Relaxed structures from a DFT study of interstitial H near the interface of SiO2 on Si(110)

They can include metastable forms and reference structures, such as a clean host or a free molecule. Learned potentials proposed many of the starting structures, and made any amorphous part.

A periodic cell (H7O73Si152, net moment 1 μB), relaxed in r2SCAN:
232
Lattice="10.8886 0 0 0 11.5491 0 -0.1241 0.8352 31.0585" pbc="T T T"
Si 1.508 4.095 0.545
Si 1.481 0.309 0.624
Si 7.91 2.17 0.632
Si 7.948 6.079 0.618
Si 2.846 6.046 0.685
Si 1.414 7.894 0.678
Si 2.706 9.862 0.712
Si 6.617 0.214 0.828
Si 2.884 2.193 0.775
Si 6.65 4.138 0.843
Si 8.049 9.922 0.833
Si 6.673 8.03 0.858
Si 9.486 2.194 2.433
Si 0.014 4.107 2.439
Si 9.501 6.03 2.439
Si -0.006 0.289 2.498
Si 10.864 7.946 2.555
Si 9.527 9.899 2.633
Si 4.047 6.033 2.7
Si 3.978 9.873 2.696
Si 5.331 0.24 2.758
Si 4.034 2.196 2.791
Si 5.378 4.112 2.779
Si 5.365 7.98 2.773
Si 1.281 0.271 4.507
Si 8.167 2.185 4.451
Si 1.273 4.116 4.477
Si 8.17 6.031 4.454
Si 1.283 7.952 4.533
Si 6.802 0.261 4.575
Si 2.622 2.195 4.624
Si 6.819 4.111 4.593
Si 2.636 6.032 4.564
Si 6.813 7.959 4.597
Si 2.62 9.885 4.584
Si 8.163 9.888 4.565
Si 9.488 2.19 6.417
Si 10.838 4.117 6.429
Si 9.485 6.043 6.423
Si 5.414 0.269 6.483
Si 10.844 0.266 6.458
Si 4.049 2.2 6.496
Si 5.422 4.118 6.492
Si 4.049 6.04 6.461
Si 5.415 7.963 6.495
Si 10.843 7.958 6.475
Si 4.047 9.894 6.472
Si 9.496 9.891 6.496
Si 1.34 0.273 8.375
Si 6.769 0.274 8.404
Si 2.693 2.2 8.411
Si 8.128 2.196 8.355
Si 1.332 4.125 8.352
Si 6.774 4.124 8.407
Si 2.697 6.044 8.388
Si 8.126 6.049 8.361
Si 1.341 7.972 8.389
Si 6.768 7.975 8.419
Si 2.701 9.896 8.409
Si 8.127 9.896 8.41
Si 4.058 2.204 10.328
Si 9.507 2.201 10.27
Si -0.029 4.129 10.28
Si 5.416 4.127 10.329
Si 4.062 6.056 10.31
Si 9.506 6.06 10.277
Si -0.015 7.978 10.321
Si 5.42 7.978 10.349
Si 4.062 9.902 10.337
Si 9.514 9.901 10.311
Si -0.02 11.825 10.303
Si 5.416 11.826 10.331
Si 2.689 2.208 12.24
Si 8.148 2.203 12.197
Si 1.338 4.143 12.205
Si 6.794 4.137 12.235
Si 2.704 6.061 12.229
Si 8.152 6.062 12.209
Si 8.164 9.905 12.24
Si 1.34 11.828 12.235
Si 6.795 11.823 12.239
Si 1.342 7.987 12.256
Si 6.793 7.995 12.268
Si 2.705 9.907 12.271
Si 4.083 2.198 14.134
Si 9.534 2.206 14.095
Si -0.014 4.137 14.13
Si 4.096 6.084 14.129
Si 9.513 6.072 14.127
Si 5.424 4.129 14.154
Si -0.014 7.989 14.195
Si 5.428 8.009 14.202
Si 4.052 9.921 14.223
Si 9.512 9.908 14.176
Si -0.01 11.829 14.168
Si 5.434 11.837 14.165
Si 8.228 2.214 16.031
Si 1.473 4.12 15.963
Si 2.729 6.081 16.028
Si 8.096 6.065 16.005
Si 2.784 2.176 16.079
Si 6.803 4.11 16.059
Si 8.095 9.922 16.066
Si 1.334 11.86 16.111
Si 6.795 11.87 16.086
Si 1.313 7.983 16.16
Si 6.727 8.004 16.177
Si 2.683 9.912 16.176
Si 9.517 5.942 17.834
Si 9.653 2.336 17.927
Si 0.195 4.2 17.869
Si 4.131 2.195 18.026
Si 5.47 4.119 18.009
Si 4.049 5.997 17.958
Si 10.696 7.972 18.019
Si 9.421 9.967 17.977
Si -0.04 11.825 18.046
Si 5.462 11.802 18.032
Si 5.303 7.952 18.123
Si 3.995 9.978 18.16
O 8.599 2.746 19.144
H 3.232 2.216 19.222
O 8.627 5.506 19.176
O 1.022 4.348 19.315
O 3.123 5.969 19.327
O 6.381 4.145 19.404
O 8.53 10.084 19.385
O 0.863 11.612 19.423
O 6.401 11.685 19.401
O 6.14 7.688 19.561
O 3.125 10.252 19.565
Si 7.965 4.126 19.709
Si 1.934 5.346 20.21
Si 0.298 7.92 20.296
Si 7.422 10.818 20.286
Si 1.766 10.653 20.359
O 1.07 6.575 20.816
O 1.038 9.279 20.82
H 9.862 7.919 20.959
Si 6.127 8.147 21.09
O 6.682 9.67 21.185
O 8.273 4.069 21.283
O 8.073 11.825 21.383
O 2.554 4.528 21.458
O 4.639 8.155 21.758
O 1.961 11.453 21.755
O 6.994 7.159 22.077
O 3.138 2.104 22.367
O 5.006 3.959 22.386
Si 3.4 3.695 22.516
Si 8.76 4.54 22.718
O 9.223 6.104 22.794
Si 7.744 0.811 22.858
Si 2.135 0.98 22.939
O 6.62 1.953 22.899
O 10.018 3.689 23.237
Si 8.128 7.199 23.235
Si 4.425 8.284 23.349
Si 6.114 3.392 23.431
O 8.45 8.811 23.419
O 0.769 1.675 23.474
O 9.098 1.25 23.583
O 7.423 4.328 23.636
O 3.22 9.263 23.726
H 0.461 9.627 23.788
O 7.135 11.154 23.765
Si 10.267 2.279 23.989
O 2.97 4.056 24.049
O 4.117 6.831 23.995
O 5.811 8.892 24.002
Si 7.225 9.618 24.093
O 2.749 11.756 24.232
O 0.808 9.933 24.629
Si 2.396 10.249 24.717
O 7.831 6.84 24.814
O 5.365 3.276 24.873
Si 3.9 3.794 25.357
Si 3.594 6.681 25.53
O 10.141 2.527 25.592
O 1.996 6.936 25.618
O 7.57 9.711 25.807
O 10.26 7.126 25.918
O 9.036 4.847 26.143
O 4.004 5.23 26.113
Si 8.8 6.428 26.063
H 6.835 12.169 26.159
O 3.24 2.672 26.294
O 4.355 7.858 26.336
H 7.756 8.867 26.283
O 2.828 10.023 26.265
Si 0.794 7.022 26.697
Si 9.455 3.405 26.767
Si 6.729 10.889 26.832
O 5.274 10.288 26.887
Si 4.02 9.271 27.049
O 8.049 7.107 27.347
O 8.11 2.76 27.409
O 1.351 1.297 27.57
O 0.857 5.732 27.642
Si 2.632 2.268 27.727
O 1.011 8.284 27.666
O 10.458 3.571 28.021
O 7.477 10.794 28.228
O 9.84 12.006 28.344
O 2.164 3.62 28.488
O 9.676 9.402 28.469
O 3.735 1.469 28.604
Si 0.785 4.457 28.614
O 7.365 4.969 28.59
O 3.849 8.925 28.609
Si 7.367 6.562 28.744
O 5.892 2.862 28.826
Si 7.418 3.369 28.758
O 5.859 7.153 28.808
Si 0.358 9.157 28.844
Si 0.526 12.111 28.75
O 1.095 10.598 28.885
Si 8.942 10.779 28.913
Si 4.733 8 29.63
Si 4.787 2.057 29.691
O 8.252 6.983 30.037
O 8.267 2.956 30.077
O 0.551 4.877 30.149
O 0.652 1.311 30.173
O 0.461 8.496 30.303
O 3.728 7.01 30.411
O 5.542 0.89 30.511
O 8.834 10.853 30.5
O 5.52 8.997 30.615
H 3.514 10.701 30.618
O 3.978 3.019 30.696
H 5.59 5.023 30.745

A periodic cell (H7O73Si152, net moment 1 μB), relaxed in r2SCAN:
232
Lattice="10.8886 0 0 0 11.5491 0 -0.1241 0.8352 31.0585" pbc="T T T"
Si 1.498 0.32 0.543
Si 1.439 4.082 0.498
Si 1.424 7.891 0.621
Si 2.872 2.233 0.715
Si 2.823 6.005 0.689
Si 7.999 6.094 0.655
Si 2.719 9.866 0.661
Si 8.043 10.045 0.72
Si 6.735 8.065 0.761
Si 6.616 0.332 0.862
Si 6.706 4.158 0.9
Si 7.967 2.227 0.963
Si 0.038 0.3 2.476
Si 0.03 4.131 2.458
Si 9.535 6.056 2.467
Si 0.009 7.975 2.531
Si 9.537 9.925 2.544
Si 9.554 2.209 2.625
Si 4.038 6.074 2.703
Si 5.396 8.019 2.693
Si 3.981 9.897 2.663
Si 5.302 0.287 2.754
Si 4.011 2.24 2.754
Si 5.365 4.15 2.781
Si 1.301 0.283 4.498
Si 1.297 4.155 4.483
Si 8.175 6.058 4.451
Si 1.286 7.989 4.531
Si 8.177 9.914 4.501
Si 6.804 0.285 4.558
Si 2.626 2.222 4.605
Si 8.182 2.206 4.553
Si 6.821 4.134 4.592
Si 2.651 6.078 4.578
Si 6.814 7.989 4.551
Si 2.645 9.903 4.572
Si 10.851 0.282 6.448
Si 10.843 4.143 6.429
Si 9.484 6.064 6.422
Si 5.424 0.283 6.47
Si 4.056 2.212 6.477
Si 9.499 2.207 6.491
Si 5.427 4.136 6.488
Si 4.06 6.062 6.468
Si 5.431 7.985 6.469
Si 10.84 7.985 6.465
Si 4.057 9.906 6.465
Si 9.49 9.912 6.458
Si 1.341 0.278 8.37
Si 6.769 0.282 8.401
Si 2.697 2.208 8.393
Si 8.132 2.206 8.402
Si 1.336 4.136 8.352
Si 6.772 4.131 8.412
Si 2.702 6.06 8.389
Si 8.127 6.06 8.356
Si 1.337 7.981 8.381
Si 6.769 7.984 8.406
Si 2.704 9.903 8.398
Si 8.129 9.908 8.383
Si 5.41 0.277 10.321
Si 4.049 2.204 10.32
Si 9.504 2.201 10.307
Si -0.029 4.133 10.278
Si 5.411 4.13 10.329
Si 4.056 6.058 10.316
Si 9.499 6.059 10.272
Si -0.02 7.979 10.312
Si 5.418 7.982 10.341
Si 4.052 9.901 10.337
Si 9.506 9.9 10.297
Si -0.023 11.824 10.301
Si 2.677 2.199 12.231
Si 8.14 2.197 12.223
Si 1.329 4.135 12.207
Si 6.784 4.128 12.239
Si 2.696 6.057 12.233
Si 8.142 6.057 12.199
Si 8.156 9.899 12.225
Si 1.327 11.816 12.239
Si 6.785 11.814 12.23
Si 1.332 7.979 12.254
Si 6.783 7.987 12.27
Si 2.696 9.901 12.269
Si 4.067 2.181 14.125
Si 9.517 2.191 14.125
Si -0.029 4.123 14.128
Si 4.083 6.069 14.137
Si 9.499 6.06 14.115
Si 5.418 11.82 14.145
Si 5.409 4.112 14.152
Si -0.023 7.977 14.19
Si 5.419 7.995 14.211
Si 4.037 9.903 14.221
Si 9.496 9.891 14.164
Si -0.024 11.815 14.174
Si 1.456 4.104 15.958
Si 8.075 6.049 15.98
Si 2.715 6.064 16.032
Si 2.766 2.161 16.067
Si 8.205 2.194 16.057
Si 6.783 4.092 16.057
Si 8.083 9.902 16.051
Si 1.319 11.845 16.121
Si 6.779 11.847 16.06
Si 1.303 7.966 16.154
Si 6.71 7.985 16.196
Si 2.672 9.896 16.175
Si 9.504 5.937 17.797
Si 0.171 4.184 17.857
Si 4.114 2.175 18.01
Si 9.627 2.327 17.963
Si 5.447 4.105 18.004
Si 4.027 5.98 17.97
Si 10.691 7.954 18.007
Si 9.425 9.952 17.954
Si 5.451 11.79 18.001
Si -0.047 11.816 18.068
Si 5.29 7.928 18.167
Si 3.994 9.958 18.16
O 8.574 5.535 19.107
H 3.21 2.185 19.2
O 8.612 2.784 19.188
O 1 4.322 19.293
O 3.092 5.937 19.326
O 8.522 10.056 19.337
O 6.437 11.713 19.322
O 6.362 4.129 19.384
O 0.861 11.591 19.431
O 3.121 10.243 19.546
O 6.076 7.659 19.613
Si 7.943 4.169 19.714
Si 1.906 5.307 20.213
Si 7.437 10.839 20.238
Si 0.278 7.891 20.297
Si 1.77 10.626 20.367
O 1.032 6.535 20.802
O 1.043 9.242 20.782
H 9.837 7.906 20.937
Si 6.103 8.196 21.133
O 6.657 9.714 21.098
O 8.235 4.225 21.275
O 8.127 11.875 21.268
O 2.512 4.466 21.442
O 4.628 8.247 21.814
O 1.993 11.4 21.761
O 6.984 7.233 22.116
O 3.166 2.053 22.347
O 4.978 3.979 22.351
Si 3.387 3.652 22.501
O 6.667 2.032 22.739
Si 8.731 4.626 22.736
Si 7.737 0.831 22.755
Si 2.143 0.948 22.936
O 9.185 6.186 22.87
O 9.984 3.705 23.148
Si 8.089 7.302 23.316
O 0.755 1.674 23.352
Si 6.113 3.405 23.374
Si 4.447 8.34 23.423
O 9.083 1.248 23.522
O 8.415 8.895 23.494
O 7.022 11.181 23.533
O 7.391 4.369 23.635
O 3.206 9.278 23.812
Si 10.259 2.286 23.883
O 2.942 3.992 24.031
O 4.108 6.845 23.978
O 5.815 8.948 24.076
H 0.381 9.674 24.239
Si 7.22 9.756 24.225
O 2.706 11.765 24.272
O 5.353 3.216 24.802
O 7.779 6.892 24.877
Si 2.473 10.267 24.868
O 0.899 9.915 25.008
Si 3.905 3.737 25.322
O 10.211 2.55 25.486
Si 3.591 6.637 25.508
O 1.991 6.897 25.632
O 7.57 10.041 25.78
O 10.248 7.242 25.939
O 9.165 4.91 25.956
O 4.004 5.175 26.063
Si 8.817 6.476 26.052
H 6.028 12.051 26.052
O 3.283 2.623 26.292
O 4.379 7.763 26.336
O 3.095 10.081 26.36
Si 9.441 3.45 26.584
Si 0.785 7.033 26.699
Si 6.625 10.926 26.782
O 7.967 2.874 26.986
Si 4.136 9.127 27.161
O 5.505 9.924 27.341
O 1.394 1.198 27.498
O 8.149 6.886 27.48
O 0.754 5.705 27.605
Si 2.608 2.229 27.693
O 1.044 8.239 27.726
O 10.318 3.554 27.953
H 9.088 8.539 28.024
O 7.383 11.463 28.084
O 9.871 12.183 28.183
O 2.047 3.572 28.41
O 9.574 9.272 28.416
Si 7.336 3.168 28.459
O 5.745 2.958 28.617
Si 0.673 4.415 28.55
O 3.664 1.475 28.668
O 3.789 8.598 28.655
Si 0.505 12.085 28.674
O 7.607 4.715 28.827
Si 7.452 6.325 28.84
Si 0.237 9.11 28.823
O 5.911 6.842 28.901
O 0.947 10.556 28.872
Si 8.508 12.091 29.024
O 8.07 2.074 29.418
Si 4.754 2.171 29.636
Si 4.786 7.775 29.641
O 0.649 1.298 30.108
O 0.482 4.824 30.109
O 8.323 6.875 30.098
O 0.379 8.505 30.323
O 8.736 11.228 30.374
O 5.573 1.103 30.527
O 3.831 6.826 30.535
O 5.576 8.87 30.53
O 3.956 3.162 30.635
H 3.565 10.698 30.595
H 5.709 4.937 30.765

A periodic cell (H7O73Si152, charge -1), relaxed in r2SCAN:
232
Lattice="10.8886 0 0 0 11.5491 0 -0.1241 0.8352 31.0585" pbc="T T T"
Si 6.933 4.068 0.072
Si 7.967 6.1 0.534
Si 7.946 2.01 0.62
Si 1.522 4.053 0.569
Si 1.535 0.322 0.666
Si 2.824 6.023 0.712
Si 1.402 7.889 0.675
Si 2.708 9.845 0.738
Si 2.954 2.188 0.815
Si 8.027 9.874 0.798
Si 6.578 0.141 0.884
Si 6.634 7.983 0.892
Si -0.002 4.08 2.434
Si 9.475 6.002 2.415
Si -0.003 0.271 2.499
Si 9.476 2.163 2.452
Si 5.646 4.103 2.51
Si 10.848 7.919 2.546
Si 9.524 9.876 2.601
Si 4.14 5.928 2.669
Si 3.976 9.852 2.723
Si 5.305 0.231 2.797
Si 4.163 2.285 2.787
Si 5.343 7.949 2.802
Si 8.178 5.998 4.446
Si 1.306 0.269 4.493
Si 8.163 2.182 4.459
Si 1.283 4.096 4.462
Si 6.796 4.1 4.526
Si 2.68 5.994 4.509
Si 1.299 7.909 4.508
Si 8.169 9.87 4.543
Si 6.813 0.244 4.576
Si 2.666 2.196 4.569
Si 6.826 7.933 4.594
Si 2.608 9.86 4.588
Si 10.857 0.257 6.439
Si 9.491 2.171 6.413
Si 10.846 4.098 6.414
Si 4.052 6.007 6.437
Si 9.49 6.02 6.412
Si 5.414 0.25 6.471
Si 4.053 2.183 6.472
Si 5.438 4.096 6.45
Si 5.418 7.937 6.482
Si 10.857 7.93 6.453
Si 4.049 9.867 6.464
Si 9.515 9.869 6.466
Si 8.129 2.175 8.346
Si 1.332 4.098 8.342
Si 8.127 6.022 8.344
Si 1.341 0.249 8.364
Si 6.769 0.246 8.391
Si 2.7 2.177 8.39
Si 6.767 4.097 8.387
Si 2.703 6.018 8.368
Si 1.342 7.942 8.374
Si 6.767 7.946 8.409
Si 2.702 9.87 8.398
Si 8.133 9.87 8.379
Si 4.052 2.175 10.316
Si 9.497 2.173 10.266
Si -0.033 4.103 10.267
Si 5.416 4.099 10.316
Si 4.056 6.024 10.299
Si 9.494 6.029 10.265
Si -0.021 7.947 10.302
Si 5.417 7.951 10.341
Si 4.053 9.872 10.334
Si 9.505 9.87 10.295
Si -0.027 11.797 10.289
Si 5.413 11.797 10.315
Si 2.676 2.176 12.225
Si 8.138 2.173 12.192
Si 1.325 4.11 12.197
Si 6.782 4.104 12.232
Si 2.695 6.031 12.218
Si 8.142 6.032 12.196
Si 1.329 7.954 12.246
Si 8.155 9.874 12.224
Si 1.324 11.794 12.227
Si 6.784 11.789 12.225
Si 6.781 7.962 12.27
Si 2.693 9.877 12.265
Si 4.064 2.164 14.121
Si 9.514 2.173 14.096
Si -0.03 4.104 14.122
Si 4.079 6.049 14.127
Si 9.494 6.04 14.116
Si 5.414 11.802 14.14
Si 5.409 4.094 14.15
Si -0.023 7.955 14.185
Si 5.414 7.975 14.207
Si 4.032 9.884 14.218
Si 9.495 9.871 14.163
Si -0.026 11.797 14.161
Si 8.202 2.184 16.028
Si 1.454 4.09 15.954
Si 2.716 6.048 16.026
Si 8.068 6.036 15.984
Si 8.074 9.89 16.047
Si 2.769 2.149 16.067
Si 6.776 4.08 16.063
Si 1.321 11.832 16.104
Si 6.776 11.837 16.053
Si 1.298 7.95 16.153
Si 6.7 7.973 16.195
Si 2.668 9.88 16.176
Si 9.496 5.928 17.802
Si 9.625 2.317 17.927
Si 0.166 4.179 17.852
Si 9.415 9.951 17.948
Si 4.116 2.168 18.015
Si 5.455 4.098 18.028
Si 4.024 5.971 17.97
Si 10.677 7.951 18
Si -0.053 11.811 18.038
Si 5.449 11.78 17.995
Si 5.281 7.923 18.169
Si 3.982 9.959 18.167
O 8.585 2.753 19.138
O 8.583 5.511 19.122
H 3.21 2.17 19.203
O 0.986 4.324 19.294
O 3.073 5.943 19.314
O 8.531 10.073 19.343
O 6.423 11.691 19.322
O 6.37 4.124 19.413
O 0.852 11.602 19.403
O 6.077 7.644 19.607
O 3.122 10.279 19.553
Si 7.96 4.135 19.718
Si 1.884 5.326 20.207
Si 7.429 10.832 20.245
Si 0.262 7.918 20.289
Si 1.756 10.655 20.362
O 1.008 6.556 20.785
O 1.045 9.26 20.756
H 9.824 7.944 20.933
Si 6.106 8.17 21.132
O 6.662 9.689 21.094
O 8.33 4.13 21.266
O 8.089 11.884 21.279
O 2.484 4.516 21.454
O 1.943 11.456 21.742
O 4.626 8.218 21.805
O 6.985 7.198 22.106
O 4.943 3.976 22.333
O 3.076 2.106 22.354
Si 3.348 3.691 22.514
Si 8.745 4.599 22.738
Si 7.694 0.828 22.77
O 6.619 2.026 22.767
O 9.201 6.162 22.816
Si 2.077 0.98 22.945
O 9.958 3.693 23.271
Si 8.106 7.267 23.299
O 0.699 1.674 23.437
Si 6.082 3.426 23.362
Si 4.436 8.343 23.412
O 8.408 8.866 23.462
O 6.984 11.156 23.522
O 9.028 1.242 23.552
O 7.36 4.397 23.574
O 3.201 9.298 23.775
Si 10.196 2.257 23.992
O 2.937 4.061 24.044
O 4.093 6.874 24.017
O 5.816 8.92 24.053
Si 7.218 9.726 24.196
O 2.706 11.793 24.244
O 0.8 10.113 24.653
O 5.348 3.295 24.806
H 0.357 9.275 24.797
Si 2.402 10.291 24.779
O 7.838 6.84 24.857
Si 3.902 3.813 25.336
O 10.086 2.448 25.603
Si 3.59 6.715 25.557
O 1.986 6.981 25.662
O 7.583 9.995 25.745
O 9.216 4.843 25.97
O 10.259 7.193 26
H 6.499 0.737 26.129
O 3.986 5.243 26.097
Si 8.823 6.404 26.079
O 3.289 2.678 26.285
O 2.911 10.065 26.302
O 4.367 7.862 26.378
Si 9.502 3.451 26.745
Si 6.742 10.982 26.748
Si 0.801 7.068 26.765
Si 4.083 9.285 27.106
O 5.353 10.252 27.067
O 8.133 2.991 27.471
O 8.072 6.67 27.461
O 1.407 1.337 27.578
Si 2.694 2.294 27.727
O 0.911 5.811 27.742
O 1.018 8.37 27.679
O 10.552 3.599 27.964
O 7.549 11.184 28.126
H 7.349 8.874 28.335
O 9.714 9.56 28.427
O 9.926 12.138 28.414
O 2.241 3.662 28.474
O 3.771 1.464 28.601
Si 0.847 4.471 28.622
O 3.806 8.886 28.647
Si 7.42 7.473 28.7
Si 0.604 12.179 28.786
O 5.988 2.73 28.875
O 5.838 7.077 28.929
Si 0.363 9.252 28.851
O 1.154 10.662 28.945
Si 8.942 10.931 28.866
Si 7.529 3.248 28.957
O 7.468 4.771 29.495
Si 4.823 2.004 29.709
Si 4.679 7.953 29.662
O 8.346 7.343 30.04
O 8.365 2.442 30.122
O 0.775 1.389 30.203
O 0.58 4.813 30.175
O 0.446 8.551 30.302
O 3.646 6.961 30.409
O 8.774 10.853 30.462
O 5.479 12.37 30.593
O 3.991 2.984 30.691
O 5.427 8.947 30.696
H 3.52 10.682 30.652
H 5.378 4.995 30.78

A periodic cell (H7O73Si152, charge -1), relaxed in r2SCAN:
232
Lattice="10.8886 0 0 0 11.5491 0 -0.1241 0.8352 31.0585" pbc="T T T"
Si 1.492 0.334 0.549
Si 1.43 4.094 0.503
Si 2.87 2.251 0.712
Si 8.234 2.284 0.729
Si 2.838 6.011 0.698
Si 7.992 6.074 0.666
Si 1.448 7.901 0.659
Si 2.731 9.887 0.684
Si 8.049 10.091 0.735
Si 6.769 8.081 0.756
Si 6.728 0.475 0.859
Si 6.788 4.084 0.942
Si 0.029 0.342 2.486
Si 0.021 4.121 2.468
Si 9.55 6.062 2.465
Si 9.507 2.226 2.632
Si 0.014 7.989 2.55
Si 9.553 9.946 2.551
Si 5.362 0.322 2.72
Si 4.032 2.251 2.749
Si 4.066 6.077 2.706
Si 5.413 8.032 2.683
Si 4.025 9.932 2.664
Si 5.391 4.157 2.771
Si 8.185 6.064 4.449
Si 1.312 0.299 4.495
Si 1.31 4.168 4.479
Si 1.31 8.009 4.537
Si 6.832 8.001 4.546
Si 8.188 9.932 4.505
Si 6.821 0.309 4.561
Si 2.64 2.235 4.599
Si 8.209 2.221 4.583
Si 6.832 4.136 4.598
Si 2.666 6.092 4.573
Si 2.668 9.926 4.566
Si 10.86 4.151 6.43
Si 9.499 6.072 6.418
Si -0.024 0.295 6.45
Si 5.44 0.295 6.469
Si 4.069 2.223 6.474
Si 9.513 2.219 6.517
Si 5.44 4.147 6.49
Si 4.074 6.073 6.467
Si 5.445 7.996 6.465
Si 10.854 7.997 6.466
Si 4.072 9.918 6.466
Si 9.505 9.924 6.461
Si 1.353 0.286 8.372
Si 6.783 0.291 8.403
Si 2.709 2.216 8.392
Si 8.15 2.213 8.422
Si 1.348 4.144 8.353
Si 6.787 4.138 8.414
Si 2.715 6.068 8.388
Si 8.142 6.067 8.353
Si 1.349 7.989 8.383
Si 6.784 7.991 8.403
Si 2.717 9.911 8.398
Si 8.143 9.917 8.385
Si -0.01 0.281 10.304
Si 5.423 0.283 10.322
Si 4.061 2.209 10.32
Si 9.516 2.206 10.325
Si -0.016 4.137 10.282
Si 5.424 4.135 10.33
Si 4.068 6.063 10.317
Si 9.511 6.063 10.274
Si -0.008 7.984 10.314
Si 5.431 7.987 10.339
Si 4.065 9.905 10.337
Si 9.518 9.906 10.3
Si 2.689 2.201 12.232
Si 8.153 2.199 12.237
Si 1.34 4.136 12.211
Si 6.795 4.129 12.241
Si 2.708 6.058 12.234
Si 8.155 6.058 12.201
Si 8.167 9.901 12.229
Si 1.339 11.817 12.242
Si 6.796 11.816 12.234
Si 1.343 7.981 12.257
Si 6.795 7.988 12.269
Si 2.708 9.902 12.271
Si 4.077 2.178 14.128
Si 9.527 2.188 14.137
Si -0.018 4.12 14.134
Si 4.092 6.067 14.14
Si 9.509 6.057 14.119
Si 5.43 11.818 14.15
Si 5.419 4.109 14.153
Si -0.013 7.974 14.192
Si 5.43 7.992 14.21
Si 4.048 9.9 14.222
Si 9.506 9.889 14.168
Si -0.013 11.812 14.177
Si 1.465 4.098 15.964
Si 8.087 6.043 15.986
Si 2.723 6.059 16.035
Si 2.775 2.154 16.07
Si 8.216 2.187 16.068
Si 6.795 4.086 16.057
Si 8.094 9.896 16.057
Si 1.328 11.838 16.124
Si 6.789 11.841 16.067
Si 1.311 7.96 16.157
Si 6.72 7.978 16.194
Si 2.682 9.889 16.177
Si 9.513 5.926 17.806
Si 0.182 4.174 17.866
Si 4.124 2.165 18.012
Si 9.637 2.318 17.971
Si 5.457 4.095 17.998
Si 4.035 5.968 17.971
Si 10.701 7.944 18.012
Si 9.431 9.942 17.962
Si 5.459 11.778 18.006
Si -0.039 11.805 18.069
Si 5.301 7.915 18.161
Si 4.003 9.945 18.159
O 8.589 5.52 19.121
H 3.224 2.18 19.206
O 8.625 2.772 19.201
O 1.012 4.311 19.304
O 3.111 5.919 19.334
O 8.53 10.047 19.348
O 6.439 11.695 19.332
O 6.37 4.118 19.379
O 0.87 11.576 19.432
O 3.128 10.223 19.546
O 6.098 7.64 19.6
Si 7.949 4.155 19.72
Si 1.923 5.293 20.222
Si 7.438 10.82 20.249
Si 0.291 7.878 20.3
Si 1.78 10.612 20.367
O 1.053 6.526 20.807
O 1.049 9.231 20.789
H 9.852 7.886 20.943
Si 6.111 8.164 21.125
O 6.656 9.688 21.099
O 8.216 4.206 21.284
O 8.121 11.856 21.283
O 2.526 4.452 21.453
O 4.629 8.199 21.79
O 2.008 11.392 21.754
O 6.992 7.195 22.102
O 3.175 2.037 22.357
O 4.988 3.959 22.367
Si 3.397 3.636 22.517
Si 8.733 4.6 22.741
Si 7.739 0.809 22.775
O 6.67 2.01 22.768
Si 2.149 0.931 22.939
O 9.196 6.158 22.862
O 9.987 3.674 23.129
O 0.761 1.658 23.345
Si 8.098 7.275 23.304
Si 6.119 3.388 23.397
Si 4.443 8.305 23.4
O 9.09 1.224 23.533
O 8.42 8.87 23.452
O 7.025 11.152 23.543
O 7.401 4.35 23.65
O 3.203 9.251 23.773
Si 10.266 2.266 23.887
O 2.947 3.972 24.045
O 4.102 6.817 23.969
O 5.817 8.912 24.032
H 0.4 9.521 24.088
Si 7.223 9.712 24.205
O 2.705 11.734 24.268
O 5.356 3.209 24.822
O 0.841 9.906 24.846
Si 2.427 10.223 24.817
O 7.796 6.887 24.87
Si 3.904 3.724 25.345
O 10.226 2.551 25.481
Si 3.59 6.63 25.506
O 1.992 6.898 25.624
O 7.575 9.951 25.761
O 9.206 4.923 25.932
O 10.258 7.259 25.947
O 3.999 5.17 26.071
Si 8.832 6.482 26.058
H 6.324 12.149 26.083
O 3.29 2.605 26.308
O 4.383 7.768 26.314
O 2.961 9.998 26.331
Si 9.44 3.457 26.57
Si 0.791 7.013 26.705
Si 6.691 10.901 26.761
O 7.944 2.901 26.9
Si 4.096 9.142 27.117
O 5.39 10.063 27.155
O 1.409 1.161 27.493
O 8.153 6.872 27.482
O 0.752 5.656 27.559
Si 2.611 2.202 27.711
O 1.076 8.184 27.763
O 10.294 3.54 27.954
H 9.101 8.477 28.117
O 7.442 11.193 28.137
O 9.889 12.119 28.164
Si 7.301 3.139 28.386
O 2.027 3.543 28.406
O 9.616 9.23 28.424
Si 0.66 4.396 28.549
O 5.704 2.974 28.561
O 3.843 8.638 28.631
O 3.665 1.464 28.696
Si 0.52 12.047 28.673
O 7.591 4.685 28.764
Si 7.443 6.291 28.839
O 5.908 6.835 28.881
Si 0.272 9.075 28.851
O 0.981 10.522 28.866
Si 8.522 11.995 29.002
O 7.988 1.96 29.248
Si 4.757 2.203 29.643
Si 4.806 7.787 29.634
O 0.666 1.272 30.096
O 0.501 4.853 30.092
O 8.309 6.837 30.098
O 0.409 8.494 30.354
O 8.787 11.226 30.397
O 3.818 6.862 30.515
O 5.612 8.872 30.517
O 5.609 1.191 30.557
O 3.933 3.205 30.61
H 3.568 10.714 30.608
H 5.777 4.937 30.806
